Relaxed structures: β-Al0.25In0.25Ga1.5O3/β-Al0.5In0.5GaO3 on β-Al0.5In0.5GaO3(010)

Each layer is strained to the substrate's lattice, and an alloy is one ordered cell. In a superlattice, the layers' middles were held while the interfaces relaxed.

Bulk beta-Al0.25In0.25Ga1.5O3, strained in its (010) plane (Al0.25In0.25Ga1.5O3), relaxed in r2SCAN:
{"group": "Pm", "cell": {"a": 5.867, "b": 3.05, "c": 12.506, "beta": 102.9}, "sites": [["Al", "1b", 0.6822, 0.5, 0.8418], ["Ga", "1a", 0.1956, 0, 0.904], ["Ga", "1a", 0.328, 0, 0.6654], ["Ga", "1a", 0.7804, 0, 0.0788], ["Ga", "1b", 0.216, 0.5, 0.4189], ["Ga", "1b", 0.2967, 0.5, 0.1482], ["Ga", "1b", 0.8102, 0.5, 0.6039], ["In", "1a", 0.6823, 0, 0.3419], ["O", "1a", 0.0929, 0, 0.1505], ["O", "1a", 0.2739, 0, 0.5043], ["O", "1a", 0.4427, 0, 0.8291], ["O", "1a", 0.5476, 0, 0.1607], ["O", "1a", 0.7601, 0, 0.5196], ["O", "1a", 0.8795, 0, 0.8378], ["O", "1b", 0.1235, 0.5, 0.6707], ["O", "1b", 0.246, 0.5, 0.9886], ["O", "1b", 0.4132, 0.5, 0.3206], ["O", "1b", 0.5758, 0.5, 0.684], ["O", "1b", 0.7337, 0.5, 0.994], ["O", "1b", 0.9197, 0.5, 0.3373]]}

A superlattice of the two layers (11 Al, 34 Ga, 11 In and 84 O atoms), relaxed in r2SCAN:
140
Lattice="5.867 0 0 -2.7913 12.1905 0 0 0 21.5218" pbc="T T T"
O 2.976 6.312 0.015
In 0.066 8.08 0.032
Ga 1.316 1.803 1.493
O 1.525 3.862 1.525
O 4.421 4.048 1.509
Ga 0.074 5.019 1.538
Al 1.693 10.325 1.515
O -1.304 12.078 1.526
O 1.56 12.173 1.508
Ga 3.048 7.32 1.571
O 1.516 8.375 1.611
O -1.224 8.195 1.674
O 0.129 1.85 3.043
O 0.182 6.125 3.024
Ga -1.365 11.034 3.044
Ga 4.366 0.971 3.056
O 2.764 1.95 3.059
In 3.044 4.13 3.057
O 2.977 6.287 3.082
Ga 0.076 8.125 3.092
O 0.29 10.127 3.056
O 2.823 10.257 3.054
Ga 1.327 1.807 4.575
O 1.529 3.908 4.575
O 4.454 4.112 4.575
Ga 0.098 5.106 4.575
Ga 3.068 7.362 4.575
O -1.147 8.176 4.575
O 1.469 8.339 4.575
Al 1.653 10.262 4.575
O -1.317 12.052 4.575
O 1.53 12.117 4.575
Ga 4.359 0.961 6.1
O 0.125 1.834 6.1
O 2.764 1.959 6.1
In 3.049 4.168 6.1
O 0.199 6.147 6.1
O 3.009 6.334 6.1
Ga 0.067 8.112 6.1
O 0.283 10.107 6.1
O 2.821 10.213 6.1
Ga -1.376 11.021 6.1
Ga 1.317 1.805 7.644
O 1.522 3.899 7.624
O 4.455 4.101 7.63
Ga 0.095 5.105 7.633
Ga 3.067 7.348 7.627
O -1.147 8.157 7.606
O 1.476 8.345 7.631
Al 1.662 10.29 7.641
O -1.312 12.063 7.62
O 1.54 12.144 7.639
In 3.035 4.124 9.149
O 2.977 6.281 9.128
Ga 0.076 8.13 9.105
O 0.288 10.136 9.145
Ga 4.383 0.992 9.17
O 0.168 1.833 9.221
O 2.755 1.942 9.199
O 0.19 6.116 9.185
O 2.834 10.277 9.157
Ga -1.357 11.07 9.172
O -1.216 8.187 10.529
Ga 3.051 7.319 10.639
O 1.521 8.381 10.596
Al 1.352 1.8 10.717
O 1.51 3.806 10.682
O 4.409 4.058 10.697
Ga 0.081 4.999 10.669
Al 1.701 10.329 10.697
O -1.3 12.131 10.684
O 1.557 12.168 10.702
Ga 4.394 1.022 12.23
O 0.203 1.825 12.239
O 2.74 1.935 12.217
In 3 4.131 12.22
O 2.974 6.313 12.199
In 0.069 8.078 12.18
O 0.332 10.24 12.223
O 2.869 10.3 12.228
Ga -1.334 11.134 12.235
O 0.187 5.941 12.255
O 4.369 0.02 13.777
Al 1.34 1.802 13.78
O 1.509 3.768 13.771
O 4.368 4.001 13.774
Ga 0.052 4.914 13.779
Ga 3.027 7.286 13.772
O -1.287 8.201 13.758
O 1.562 8.416 13.766
Al 1.729 10.37 13.782
O -1.293 12.153 13.772
Ga 4.399 1.035 15.324
O 0.205 1.839 15.324
O 2.737 1.928 15.324
In 2.992 4.097 15.324
O 0.15 5.925 15.324
O 2.926 6.266 15.324
In 0.084 8.093 15.324
O 0.339 10.263 15.324
O 2.871 10.351 15.324
Ga -1.323 11.155 15.324
O 4.37 0.033 16.873
Al 1.339 1.801 16.873
O 1.503 3.769 16.873
O 4.369 3.998 16.873
Ga 0.049 4.917 16.873
Ga 3.026 7.274 16.873
O -1.294 8.192 16.873
O 1.573 8.422 16.873
Al 1.737 10.389 16.873
O -1.294 12.158 16.873
Ga 4.399 1.032 18.419
O 0.204 1.838 18.409
O 2.735 1.925 18.417
In 2.991 4.107 18.416
O 0.156 5.928 18.412
O 2.936 6.274 18.429
In 0.078 8.086 18.428
O 0.341 10.255 18.41
O 2.873 10.334 18.411
Ga -1.323 11.139 18.41
O 4.365 0.001 19.949
Al 1.354 1.797 19.935
Al 1.727 10.358 19.95
O 1.512 3.775 19.959
O 4.373 4.008 19.955
Ga 0.057 4.913 19.955
Ga 3.028 7.293 19.974
O -1.296 8.224 19.985
O 1.558 8.412 19.972
O -1.296 12.141 19.958
O 0.171 1.837 21.433
Ga 4.381 1.005 21.489
O 2.75 1.94 21.456
In 3.01 4.131 21.508
O 0.178 5.952 21.471
O 0.334 10.237 21.506
O 2.859 10.288 21.503
Ga -1.341 11.108 21.484
